Relaxed structures from a DFT study of W on S's site beside a vacancy of S across the layer in free-standing monolayer 2H-WS2

They can include metastable forms and reference structures, such as a clean host or a free molecule. Learned potentials proposed many of the starting structures, and made any amorphous part.

A slab (S160W82), relaxed in r2SCAN+rVV10:
242
Lattice="28.5298 0 0 -14.2649 24.7075 0 0 0 19" pbc="T T F"
S 1.563 4.696 7.847
S 12.558 23.751 7.844
S 4.765 4.584 7.934
S 7.933 4.572 7.946
S 6.355 7.335 7.914
S 9.529 7.316 7.928
S 12.705 7.309 7.943
S 3.181 7.377 7.91
S 1.577 10.095 7.931
S 4.759 10.096 7.91
S 7.937 10.072 7.91
S 11.115 10.058 7.921
S 14.292 10.051 7.94
S -0.017 12.826 7.948
S 3.157 12.833 7.922
S 6.337 12.823 7.908
S 9.517 12.808 7.909
S 12.697 12.799 7.922
S 15.872 12.797 7.943
S 11.096 15.543 7.91
S 14.278 15.544 7.928
S 1.561 15.573 7.941
S 4.735 15.567 7.92
S 7.913 15.553 7.908
S 3.143 18.313 7.94
S 6.314 18.301 7.922
S 9.485 18.283 7.91
S 12.675 18.283 7.915
S 15.857 18.299 7.947
S 7.894 21.038 7.931
S 11.049 21.009 7.91
S 14.262 21.037 7.933
S 4.732 21.053 7.947
S 3.103 1.847 7.993
S 6.301 1.846 7.988
S 9.492 1.833 7.978
S 12.678 1.831 7.973
S 15.864 1.831 7.974
S 19.054 1.829 7.982
S 22.26 1.823 7.997
S 23.86 4.526 8.017
S 11.107 4.569 7.954
S 14.287 4.567 7.964
S 17.471 4.564 7.976
S 20.662 4.554 7.993
S -3.128 7.261 7.998
S -0.003 7.344 7.96
S 15.883 7.305 7.96
S 19.061 7.298 7.978
S 22.237 7.282 7.993
S -4.737 10.036 7.983
S 17.465 10.047 7.96
S 20.633 10.04 7.977
S -1.589 10.065 7.967
S -6.334 12.799 7.975
S -3.179 12.811 7.969
S 19.038 12.797 7.964
S -7.927 15.559 7.974
S -4.77 15.564 7.976
S -1.608 15.57 7.962
S 17.447 15.551 7.955
S -9.523 18.318 7.979
S -6.364 18.32 7.987
S -3.199 18.319 7.978
S -0.028 18.317 7.96
S -11.13 21.076 7.989
S -7.967 21.076 8.004
S -4.792 21.068 7.993
S -1.614 21.063 7.978
S 1.561 21.059 7.962
S -12.729 23.849 7.996
S -9.565 23.825 8.022
S -6.384 23.814 8.004
S -3.197 23.804 7.986
S -0.014 23.801 7.975
S 3.165 23.799 7.968
S 6.336 23.795 7.967
S 9.484 23.782 7.959
S 25.532 1.795 8.052
S -1.469 4.44 8.054
W 12.667 0.008 9.54
W 15.847 0.001 9.535
W 14.272 2.745 9.532
W 17.457 2.738 9.539
W 4.722 2.791 9.536
W 7.908 2.762 9.534
W 11.09 2.752 9.53
W 1.593 2.957 9.495
W 0.068 5.528 9.538
W 6.35 5.516 9.491
W 9.518 5.498 9.504
W 12.694 5.489 9.515
W 15.874 5.482 9.528
W 19.058 5.472 9.544
W 3.188 5.557 9.468
W -1.566 8.241 9.54
W 7.939 8.248 9.478
W 11.11 8.235 9.492
W 14.285 8.227 9.509
W 17.462 8.22 9.528
W 20.64 8.212 9.544
W 1.6 8.273 9.497
W 4.772 8.271 9.473
W -6.322 10.965 9.54
W -3.163 10.98 9.535
W 0.003 10.998 9.512
W 3.175 11.005 9.483
W 6.349 10.996 9.471
W 9.521 10.982 9.474
W 12.695 10.973 9.489
W 15.868 10.969 9.509
W 19.04 10.966 9.529
W -7.921 13.721 9.533
W -4.758 13.728 9.535
W -1.593 13.736 9.522
W 1.578 13.741 9.499
W 4.752 13.737 9.479
W 7.926 13.726 9.47
W 11.1 13.717 9.474
W 14.274 13.715 9.492
W 17.443 13.717 9.516
W -6.353 16.479 9.541
W -3.186 16.482 9.534
W -0.015 16.483 9.517
W 3.157 16.479 9.496
W 6.329 16.468 9.479
W 9.501 16.456 9.471
W 12.676 16.455 9.478
W 15.847 16.463 9.505
W 19.011 16.474 9.531
W -4.78 19.232 9.548
W -1.606 19.229 9.534
W 1.567 19.224 9.517
W 4.738 19.215 9.499
W 7.905 19.2 9.483
W 11.072 19.184 9.473
W 14.248 19.199 9.491
W 17.411 19.227 9.535
W 9.482 21.93 9.496
W 12.629 21.914 9.467
W -3.195 21.976 9.548
W -0.017 21.97 9.534
W 3.156 21.963 9.522
W 6.325 21.95 9.512
W 15.791 21.973 9.536
W 11.091 24.628 9.537
W 14.075 24.597 9.493
W 4.758 24.701 9.535
W 7.927 24.688 9.54
W 3.12 0.035 9.587
W 6.296 0.03 9.569
W 9.485 0.016 9.551
W 20.651 2.726 9.552
W 23.864 2.698 9.573
W -3.084 5.435 9.574
W 22.249 5.456 9.561
W -4.715 8.204 9.552
W -7.952 19.232 9.552
W -9.558 21.988 9.57
W -6.375 21.983 9.562
W -1.384 2.626 9.687
S 3.201 7.373 11.045
S 6.352 7.353 11.042
S 4.77 10.094 11.039
S 7.934 10.079 11.036
S 11.102 10.069 11.046
S 6.344 12.82 11.036
S 9.512 12.81 11.035
S 12.681 12.805 11.047
S 7.919 15.548 11.036
S 11.088 15.543 11.036
S 4.751 15.558 11.047
S 9.492 18.275 11.039
S 12.658 18.277 11.042
S 11.063 20.994 11.045
W 0.523 1.525 11.127
S 12.677 1.841 11.096
S 15.858 1.831 11.097
S 19.043 1.819 11.102
S 22.239 1.801 11.115
S 3.083 1.894 11.144
S 6.305 1.88 11.109
S 9.496 1.855 11.1
S 23.846 4.533 11.125
S 4.76 4.642 11.056
S 7.924 4.608 11.071
S 11.098 4.591 11.079
S 14.275 4.579 11.087
S 17.457 4.568 11.099
S 20.646 4.554 11.113
S 1.647 4.681 11.095
S -3.12 7.291 11.116
S 9.517 7.337 11.053
S 12.689 7.326 11.067
S 15.865 7.316 11.084
S 19.045 7.306 11.1
S 22.228 7.295 11.113
S 0.04 7.367 11.092
S -4.733 10.05 11.103
S -1.567 10.081 11.092
S 1.605 10.097 11.062
S 14.273 10.062 11.064
S 17.447 10.056 11.084
S 20.623 10.05 11.099
S -6.336 12.804 11.097
S -3.167 12.817 11.093
S 0.005 12.827 11.074
S 3.176 12.827 11.05
S 15.85 12.802 11.068
S 19.022 12.801 11.088
S 14.254 15.544 11.053
S 17.423 15.548 11.079
S -7.936 15.554 11.096
S -4.764 15.56 11.099
S -1.591 15.565 11.087
S 1.581 15.565 11.067
S -9.539 18.304 11.101
S -6.362 18.309 11.108
S -3.186 18.311 11.101
S -0.011 18.308 11.085
S 3.16 18.3 11.067
S 6.328 18.288 11.05
S 15.82 18.289 11.072
S 1.573 21.047 11.087
S 4.743 21.034 11.074
S 7.906 21.013 11.062
S 14.209 21.013 11.056
S -11.157 21.057 11.109
S -7.963 21.061 11.121
S -4.779 21.061 11.114
S -1.601 21.056 11.101
S 9.486 23.733 11.092
S 12.615 23.685 11.094
S -12.779 23.847 11.142
S -9.552 23.819 11.137
S -6.369 23.819 11.121
S -3.186 23.808 11.108
S -0.008 23.798 11.098
S 3.166 23.786 11.093
S 6.333 23.768 11.092
S 25.47 1.753 11.154
S -1.462 4.514 11.156

A slab (S70W37, charge -1, net moment 1 μB), relaxed in rev-vdW-DF2:
107
Lattice="19.0394 0 0 -9.5197 16.4886 0 0 0 19" pbc="T T F"
S 3.248 1.748 7.827
S 15.791 1.747 7.826
S 6.38 1.807 7.885
S 9.52 1.814 7.889
S 12.659 1.807 7.885
S 4.757 4.585 7.908
S 7.937 4.591 7.892
S 11.103 4.59 7.892
S 14.283 4.585 7.908
S -3.166 7.303 7.95
S 3.167 7.303 7.949
S 6.346 7.352 7.922
S 9.52 7.362 7.913
S 12.694 7.352 7.922
S -4.766 10.085 7.949
S 4.766 10.085 7.949
S 7.939 10.123 7.941
S 11.101 10.123 7.941
S -3.175 12.806 7.945
S 0 12.79 7.94
S 3.175 12.806 7.944
S -4.748 15.549 7.933
S -1.58 15.539 7.913
S 1.579 15.539 7.913
S 4.748 15.549 7.933
S -1.553 4.508 7.966
S 1.554 4.509 7.965
S 0 7.304 7.959
S -1.588 10.046 7.959
S 1.587 10.046 7.959
S -6.369 12.874 7.957
S 6.368 12.874 7.956
S 9.52 12.907 7.971
S -7.988 15.726 8.013
S 7.987 15.725 8.013
W 3.233 0.027 9.524
W 15.806 0.027 9.524
W 1.745 2.64 9.491
W 17.293 2.638 9.49
W 4.807 2.724 9.454
W 7.947 2.745 9.462
W 11.092 2.745 9.462
W 14.232 2.723 9.454
W 3.176 5.46 9.51
W 6.357 5.501 9.476
W 9.52 5.509 9.469
W 12.683 5.5 9.476
W 15.865 5.459 9.51
W -1.584 8.213 9.538
W 1.584 8.214 9.537
W 4.76 8.24 9.513
W 14.28 8.239 9.513
W 7.937 8.269 9.497
W 11.103 8.269 9.497
W -6.352 11.023 9.521
W -3.172 10.982 9.525
W 0 10.969 9.528
W 3.172 10.982 9.524
W 6.352 11.023 9.521
W 9.52 11.042 9.521
W -4.75 13.74 9.523
W -1.581 13.722 9.509
W 1.581 13.722 9.509
W 4.75 13.739 9.522
W -7.935 13.82 9.543
W 7.935 13.82 9.542
W -3.148 16.476 9.487
W 0 16.475 9.48
W 3.147 16.476 9.487
W 0.001 5.503 9.553
W -0.001 0.21 9.666
S 6.384 1.831 11.047
S 9.52 1.831 11.043
S 12.655 1.83 11.047
S 4.793 4.559 11.047
S 7.944 4.58 11.041
S 11.096 4.579 11.041
S 14.247 4.558 11.047
S 3.275 1.827 11.094
S 15.764 1.826 11.094
S -1.576 4.474 11.113
S 1.578 4.476 11.113
S -3.187 7.289 11.094
S 0 7.321 11.133
S 3.188 7.29 11.094
S 6.36 7.324 11.066
S 9.52 7.335 11.059
S 12.679 7.324 11.066
S -4.77 10.075 11.09
S -1.592 10.057 11.102
S 1.592 10.057 11.102
S 4.77 10.075 11.09
S 7.939 10.098 11.084
S 11.1 10.098 11.085
S -3.164 12.816 11.095
S 0 12.811 11.091
S 3.164 12.816 11.094
S -6.353 12.858 11.102
S 6.352 12.858 11.101
S 9.52 12.884 11.102
S -4.712 15.57 11.092
S -1.572 15.566 11.07
S 1.571 15.566 11.069
S 4.712 15.57 11.092
S -7.93 15.679 11.144
S 7.929 15.678 11.143
W -0.001 2.346 11.174

A slab (S160W82, charge -1, net moment 1 μB), relaxed in r2SCAN+rVV10:
242
Lattice="28.5298 0 0 -14.2649 24.7075 0 0 0 19" pbc="T T F"
S 3.253 1.748 7.833
S 25.276 1.748 7.833
S 6.387 1.808 7.891
S 9.534 1.818 7.893
S 12.687 1.822 7.892
S 15.842 1.822 7.891
S 18.996 1.818 7.893
S 22.142 1.808 7.891
S 4.754 4.572 7.915
S 7.936 4.577 7.896
S 11.103 4.579 7.893
S 14.265 4.58 7.892
S 17.427 4.579 7.893
S 20.594 4.577 7.896
S 23.776 4.572 7.915
S 6.335 7.323 7.922
S 9.511 7.333 7.906
S 12.681 7.336 7.901
S 15.849 7.336 7.901
S 19.019 7.333 7.906
S 22.195 7.322 7.922
S -4.747 10.048 7.945
S 4.747 10.048 7.945
S 7.922 10.074 7.926
S 11.095 10.086 7.917
S 14.265 10.089 7.914
S 17.435 10.086 7.917
S 20.608 10.074 7.926
S -6.339 12.808 7.94
S -3.167 12.791 7.949
S 3.167 12.791 7.949
S 6.339 12.808 7.94
S 9.512 12.829 7.932
S 12.681 12.84 7.929
S 15.848 12.84 7.929
S 19.018 12.829 7.932
S -4.756 15.545 7.941
S -1.584 15.533 7.943
S 1.584 15.533 7.943
S 4.756 15.545 7.941
S -7.931 15.567 7.941
S 7.931 15.567 7.941
S 11.102 15.589 7.942
S 14.265 15.597 7.943
S 17.428 15.589 7.942
S -9.524 18.331 7.948
S -6.343 18.297 7.937
S -3.169 18.282 7.932
S 0 18.278 7.93
S 3.169 18.282 7.932
S 6.343 18.297 7.937
S 9.524 18.33 7.948
S -7.925 21.045 7.938
S -4.749 21.029 7.922
S -1.582 21.025 7.916
S 1.582 21.025 7.916
S 4.749 21.029 7.922
S 7.925 21.045 7.938
S -9.492 23.778 7.936
S -6.319 23.772 7.909
S -3.158 23.773 7.902
S 0 23.774 7.901
S 3.158 23.773 7.902
S 6.319 23.772 7.909
S 9.492 23.778 7.936
S -1.554 4.49 7.975
S 1.555 4.491 7.975
S -3.158 7.278 7.955
S 0 7.289 7.967
S 3.158 7.279 7.955
S -1.583 10.031 7.964
S 1.583 10.031 7.964
S 0 12.782 7.954
S 12.688 18.356 7.956
S 15.842 18.356 7.956
S -11.12 21.11 7.962
S 11.12 21.11 7.962
S 14.265 21.138 7.979
S -12.735 23.955 8.016
S 12.734 23.955 8.016
W 3.233 0.031 9.515
W 25.296 0.031 9.515
W 1.752 2.627 9.49
W 26.777 2.626 9.49
W 4.812 2.717 9.45
W 7.958 2.739 9.455
W 11.11 2.744 9.454
W 14.265 2.745 9.453
W 17.42 2.744 9.454
W 20.572 2.739 9.455
W 23.718 2.717 9.45
W 3.173 5.441 9.507
W 25.357 5.44 9.507
W 0 5.486 9.546
W 6.356 5.482 9.469
W 9.521 5.493 9.458
W 12.684 5.497 9.456
W 15.846 5.497 9.456
W 19.009 5.493 9.458
W 22.174 5.482 9.469
W -1.583 8.199 9.53
W 1.583 8.199 9.53
W 4.753 8.212 9.503
W 7.929 8.236 9.479
W 11.099 8.245 9.469
W 14.265 8.248 9.466
W 17.431 8.245 9.469
W 20.601 8.236 9.479
W 23.777 8.212 9.503
W -3.17 10.962 9.514
W 0 10.955 9.523
W 3.17 10.962 9.514
W 6.34 10.974 9.498
W 9.512 10.99 9.486
W 12.681 10.999 9.481
W 15.849 10.999 9.481
W 19.018 10.99 9.486
W 22.19 10.973 9.498
W -7.927 13.732 9.499
W -4.755 13.716 9.505
W -1.585 13.707 9.511
W 1.585 13.707 9.511
W 4.755 13.716 9.505
W 7.927 13.732 9.499
W 11.098 13.747 9.495
W 17.432 13.747 9.496
W 14.265 13.753 9.495
W -9.514 16.493 9.504
W -6.34 16.47 9.501
W -3.168 16.458 9.501
W 0 16.454 9.501
W 3.168 16.458 9.501
W 6.339 16.47 9.501
W 9.514 16.492 9.504
W 12.683 16.509 9.508
W 15.847 16.509 9.508
W -7.921 19.222 9.503
W -4.749 19.207 9.493
W -1.583 19.202 9.488
W 1.583 19.202 9.488
W 4.749 19.207 9.493
W 7.921 19.222 9.503
W -11.101 19.263 9.516
W 11.101 19.263 9.516
W 14.265 19.278 9.523
W 0 21.95 9.473
W -9.496 21.972 9.511
W -6.324 21.955 9.487
W -3.161 21.95 9.476
W 3.16 21.95 9.476
W 6.323 21.955 9.487
W 9.496 21.972 9.51
W -12.685 22.054 9.537
W 12.685 22.054 9.537
W -7.887 24.698 9.476
W -4.733 24.698 9.464
W -1.578 24.7 9.46
W 1.578 24.7 9.46
W 4.733 24.698 9.464
W 7.887 24.698 9.476
W 0 0.225 9.65
S 6.394 1.826 11.027
S 9.537 1.827 11.02
S 12.688 1.829 11.018
S 15.842 1.829 11.018
S 18.993 1.827 11.02
S 22.136 1.826 11.027
S 4.793 4.547 11.031
S 23.737 4.546 11.031
S 7.948 4.568 11.022
S 11.106 4.575 11.017
S 14.265 4.577 11.016
S 17.424 4.575 11.017
S 20.582 4.568 11.022
S 6.357 7.303 11.044
S 9.521 7.317 11.03
S 12.684 7.324 11.025
S 15.846 7.324 11.025
S 19.009 7.317 11.03
S 22.173 7.303 11.044
S 7.934 10.06 11.049
S 11.1 10.07 11.04
S 14.265 10.074 11.037
S 17.43 10.07 11.04
S 20.596 10.06 11.049
S -4.739 21.042 11.048
S -1.58 21.04 11.042
S 1.579 21.04 11.042
S 4.739 21.042 11.048
S -6.306 23.79 11.041
S -3.154 23.788 11.03
S 0 23.788 11.028
S 3.154 23.788 11.03
S 6.306 23.79 11.041
S 3.283 1.822 11.078
S 25.247 1.822 11.078
S -1.569 4.46 11.102
S 1.57 4.46 11.102
S -3.182 7.27 11.075
S 0 7.307 11.11
S 3.182 7.271 11.075
S -4.763 10.045 11.065
S -1.591 10.042 11.082
S 1.591 10.042 11.082
S 4.763 10.045 11.065
S -6.346 12.805 11.062
S -3.174 12.797 11.072
S 0 12.793 11.076
S 3.174 12.797 11.072
S 6.346 12.805 11.062
S 9.516 12.818 11.054
S 12.682 12.825 11.051
S 15.848 12.825 11.051
S 19.014 12.818 11.055
S -4.756 15.549 11.064
S -1.585 15.544 11.066
S 1.585 15.544 11.066
S 4.756 15.549 11.064
S -7.929 15.563 11.062
S 7.929 15.563 11.062
S 11.099 15.577 11.063
S 14.265 15.583 11.064
S 17.431 15.577 11.063
S -9.513 18.325 11.067
S -6.334 18.301 11.061
S -3.165 18.294 11.056
S 0 18.292 11.055
S 3.165 18.294 11.056
S 6.334 18.301 11.061
S 9.513 18.325 11.067
S 12.683 18.343 11.075
S 15.847 18.343 11.075
S -11.097 21.098 11.081
S -7.904 21.05 11.063
S 7.904 21.05 11.063
S 11.097 21.098 11.081
S 14.265 21.121 11.087
S -9.454 23.796 11.069
S 9.453 23.795 11.069
S -12.681 23.914 11.123
S 12.68 23.913 11.123
W 0 2.372 11.167

A slab (S70W37, charge -2), relaxed in rev-vdW-DF2:
107
Lattice="19.0394 0 0 -9.5197 16.4886 0 0 0 19" pbc="T T F"
S 15.849 1.788 7.844
S 1.557 4.618 7.843
S -7.885 15.578 7.842
S 6.291 1.822 7.89
S 9.491 1.821 7.877
S 12.671 1.813 7.874
S 4.735 4.557 7.88
S 7.919 4.568 7.865
S 11.108 4.57 7.861
S 14.312 4.569 7.881
S -3.136 7.284 7.891
S 0.005 7.342 7.892
S 6.338 7.332 7.861
S 9.52 7.328 7.856
S 12.711 7.321 7.865
S 3.169 7.357 7.873
S -4.735 10.055 7.877
S -1.575 10.067 7.896
S 1.589 10.088 7.889
S 4.766 10.107 7.877
S 7.931 10.095 7.865
S 11.114 10.081 7.861
S -6.318 12.813 7.872
S -3.163 12.816 7.889
S 0.001 12.824 7.894
S 3.176 12.839 7.896
S 6.366 12.877 7.89
S 9.513 12.857 7.88
S -4.749 15.561 7.891
S -1.599 15.567 7.895
S 1.576 15.568 7.89
S 4.746 15.57 7.892
S 3.028 1.798 7.957
S -1.484 4.47 7.958
S 7.977 15.715 7.956
W 7.901 2.741 9.449
W 11.086 2.741 9.443
W 14.253 2.733 9.446
W 3.174 5.527 9.445
W 6.337 5.495 9.435
W 9.516 5.493 9.43
W 12.699 5.488 9.436
W -4.737 8.22 9.449
W 7.933 8.249 9.43
W 11.111 8.242 9.43
W 4.765 8.265 9.442
W -6.33 10.977 9.442
W 6.357 11.023 9.448
W 9.524 11.001 9.435
W -7.906 13.724 9.444
W 15.782 0.035 9.502
W 17.372 2.611 9.539
W 4.709 2.732 9.468
W 1.509 2.887 9.536
W -3.134 5.46 9.469
W 0.073 5.551 9.502
W -1.576 8.238 9.475
W 1.586 8.263 9.468
W -3.163 10.982 9.462
W 0.006 10.995 9.47
W 3.177 11.005 9.462
W -4.742 13.731 9.467
W -1.586 13.734 9.47
W 1.582 13.743 9.47
W 4.761 13.753 9.475
W 7.945 13.792 9.467
W -6.334 16.397 9.5
W -9.36 16.485 9.535
W -3.183 16.482 9.474
W -0.013 16.485 9.462
W 3.158 16.478 9.468
S 6.311 1.839 11.037
S 9.496 1.839 11.023
S 12.66 1.837 11.029
S 4.754 4.587 11.015
S 7.925 4.585 11.008
S 11.101 4.582 11.007
S 14.277 4.571 11.016
S -3.161 7.293 11.037
S 6.351 7.332 11.006
S 9.52 7.328 10.999
S 12.693 7.319 11.008
S 3.195 7.354 11.028
S -4.753 10.052 11.023
S -1.583 10.075 11.043
S 1.598 10.09 11.044
S 4.778 10.094 11.023
S 7.942 10.081 11.007
S 11.108 10.07 11.006
S -6.334 12.793 11.027
S -3.166 12.808 11.043
S 0 12.824 11.046
S 3.173 12.827 11.043
S 9.529 12.826 11.014
S 6.372 12.852 11.037
S -1.589 15.57 11.043
S 1.569 15.575 11.044
S 3.072 1.827 11.054
S 15.788 1.829 11.092
S -1.532 4.495 11.056
S 1.625 4.649 11.091
S 0.012 7.371 11.076
S -7.891 15.505 11.09
S -4.728 15.541 11.075
S 4.718 15.56 11.076
S 7.981 15.662 11.054
W 0.003 1.83 11.158

A slab (S160W82, charge -2), relaxed in r2SCAN+rVV10:
242
Lattice="28.5298 0 0 -14.2649 24.7075 0 0 0 19" pbc="T T F"
S 6.285 1.822 7.91
S 9.483 1.823 7.89
S 12.664 1.825 7.879
S 15.839 1.824 7.875
S 19.01 1.821 7.879
S 22.175 1.811 7.888
S 25.341 1.784 7.862
S 4.728 4.549 7.901
S 1.556 4.615 7.862
S 7.905 4.561 7.883
S 11.081 4.568 7.873
S 14.257 4.57 7.868
S 17.434 4.57 7.869
S 20.616 4.567 7.877
S 23.812 4.565 7.902
S -3.135 7.277 7.911
S 0.002 7.334 7.911
S 3.161 7.344 7.888
S 6.328 7.316 7.876
S 9.5 7.315 7.868
S 12.674 7.317 7.864
S 15.85 7.317 7.863
S 19.03 7.315 7.869
S 22.213 7.311 7.884
S -4.735 10.046 7.891
S -1.578 10.058 7.905
S 1.584 10.076 7.896
S 4.752 10.079 7.879
S 7.921 10.07 7.869
S 11.092 10.068 7.863
S 14.265 10.066 7.861
S 17.442 10.063 7.864
S 20.619 10.057 7.873
S -6.327 12.8 7.88
S -3.161 12.804 7.889
S 0.002 12.813 7.892
S 3.17 12.822 7.884
S 6.341 12.824 7.875
S 9.51 12.821 7.869
S 12.68 12.818 7.864
S 15.853 12.813 7.863
S 19.029 12.807 7.869
S -7.914 15.55 7.875
S -4.746 15.55 7.883
S -1.581 15.555 7.888
S 1.586 15.561 7.887
S 4.756 15.567 7.883
S 7.929 15.573 7.879
S 11.095 15.573 7.873
S 14.265 15.568 7.869
S 17.44 15.558 7.869
S -9.497 18.298 7.879
S -6.33 18.297 7.884
S -3.166 18.299 7.886
S 0 18.302 7.887
S 3.169 18.306 7.887
S 6.342 18.312 7.888
S 9.517 18.329 7.89
S 12.677 18.326 7.883
S 15.852 18.315 7.877
S -11.071 21.043 7.888
S -7.916 21.043 7.895
S -4.755 21.044 7.891
S -1.588 21.044 7.887
S 1.581 21.045 7.886
S 4.752 21.048 7.891
S 7.929 21.057 7.905
S 11.115 21.099 7.91
S 14.256 21.083 7.902
S -12.632 23.799 7.862
S -9.5 23.784 7.91
S -6.351 23.79 7.904
S -3.18 23.788 7.888
S -0.01 23.788 7.882
S 3.161 23.787 7.884
S 6.332 23.786 7.895
S 9.498 23.787 7.911
S 3.024 1.798 7.979
S -1.484 4.464 7.98
S 12.725 23.935 7.98
W 15.839 -0.002 9.442
W 11.079 2.743 9.441
W 14.254 2.743 9.435
W 17.424 2.742 9.435
W 20.591 2.738 9.442
W 6.329 5.486 9.443
W 9.5 5.487 9.434
W 12.672 5.488 9.429
W 15.846 5.488 9.427
W 19.022 5.486 9.431
W 22.2 5.483 9.444
W 7.921 8.237 9.431
W 11.091 8.236 9.425
W 14.263 8.234 9.423
W 17.437 8.232 9.425
W 20.614 8.228 9.435
W 4.756 8.251 9.442
W -6.33 10.969 9.442
W 3.174 10.996 9.449
W 6.343 10.992 9.435
W 9.51 10.986 9.427
W 12.68 10.983 9.423
W 15.852 10.98 9.423
W 19.026 10.975 9.429
W -7.917 13.718 9.436
W -4.749 13.72 9.446
W 4.759 13.737 9.443
W 7.929 13.737 9.435
W 11.097 13.735 9.429
W 14.268 13.73 9.425
W 17.439 13.724 9.427
W -9.502 16.463 9.435
W -6.333 16.463 9.443
W -3.166 16.468 9.448
W 3.171 16.477 9.448
W 6.342 16.48 9.445
W 9.516 16.486 9.441
W 12.682 16.482 9.435
W 15.853 16.475 9.431
W -11.082 19.208 9.442
W -7.914 19.206 9.448
W -1.584 19.215 9.45
W 1.583 19.217 9.45
W 14.267 19.229 9.444
W -0.005 21.96 9.448
W -1.593 24.705 9.445
W 4.74 24.703 9.448
W 25.276 0.037 9.51
W 26.854 2.605 9.547
W 4.704 2.728 9.478
W 7.897 2.737 9.454
W 23.75 2.73 9.453
W 1.511 2.894 9.546
W -3.13 5.455 9.479
W 0.075 5.545 9.51
W 3.17 5.52 9.453
W -4.734 8.215 9.455
W -1.576 8.235 9.478
W 1.583 8.258 9.468
W -3.164 10.979 9.457
W 0.004 10.99 9.461
W -1.582 13.728 9.453
W 1.587 13.735 9.451
W 0.002 16.473 9.45
W -4.749 19.211 9.45
W 4.752 19.219 9.452
W 7.924 19.223 9.456
W 11.102 19.245 9.455
W -12.654 21.948 9.453
W -9.49 21.953 9.467
W -6.334 21.954 9.46
W -3.17 21.959 9.452
W 3.162 21.96 9.45
W 6.33 21.961 9.46
W 9.507 21.97 9.477
W 12.691 22.014 9.478
W -11.085 24.616 9.509
W -14.099 24.698 9.547
W -7.93 24.701 9.477
W -4.76 24.703 9.456
W 7.907 24.694 9.468
S 6.308 1.834 11.03
S 9.496 1.832 11.01
S 12.67 1.833 11.001
S 15.838 1.833 10.999
S 19.002 1.831 11.004
S 22.157 1.83 11.019
S 4.748 4.581 11.011
S 7.916 4.577 11.003
S 11.087 4.578 10.996
S 14.259 4.578 10.991
S 17.43 4.577 10.991
S 20.602 4.574 10.998
S 23.774 4.566 11.012
S -3.157 7.291 11.031
S 3.188 7.349 11.019
S 6.341 7.324 10.998
S 9.507 7.322 10.99
S 12.677 7.322 10.986
S 15.848 7.32 10.986
S 19.02 7.317 10.991
S 22.194 7.311 11.004
S -4.75 10.052 11.011
S -1.583 10.077 11.027
S 1.596 10.09 11.023
S 4.765 10.081 11.004
S 7.929 10.07 10.991
S 11.096 10.068 10.986
S 14.265 10.066 10.983
S 17.436 10.062 10.986
S 20.607 10.058 10.996
S -6.337 12.801 11.002
S -3.168 12.812 11.014
S 0.004 12.822 11.018
S 3.178 12.824 11.01
S 6.348 12.82 10.999
S 9.516 12.816 10.991
S 12.683 12.813 10.986
S 15.851 12.809 10.986
S 19.021 12.804 10.992
S -7.921 15.545 11
S -4.752 15.55 11.008
S -1.583 15.558 11.013
S 1.588 15.562 11.013
S 4.76 15.563 11.008
S 7.933 15.564 11.002
S 11.101 15.562 10.996
S 14.268 15.558 10.99
S 17.436 15.551 10.992
S -9.502 18.286 11.004
S -6.332 18.289 11.01
S -3.166 18.297 11.013
S 0 18.302 11.013
S 3.168 18.303 11.013
S 6.339 18.303 11.014
S 9.519 18.313 11.011
S 12.686 18.309 11.004
S 15.853 18.299 10.998
S -11.079 21.018 11.018
S -7.91 21.026 11.023
S -4.748 21.038 11.017
S -1.585 21.045 11.013
S 1.579 21.047 11.012
S 4.744 21.045 11.017
S 7.914 21.043 11.026
S 11.114 21.072 11.031
S 14.273 21.05 11.011
S -6.331 23.785 11.026
S -3.17 23.791 11.013
S -0.007 23.793 11.007
S 3.155 23.792 11.01
S 6.314 23.79 11.023
W 0.001 1.831 11.139
S 3.067 1.827 11.053
S 25.279 1.825 11.089
S -1.53 4.487 11.054
S 1.623 4.648 11.088
S 0.011 7.369 11.065
S -12.635 23.724 11.088
S -9.473 23.759 11.064
S 9.463 23.777 11.065
S 12.728 23.882 11.054
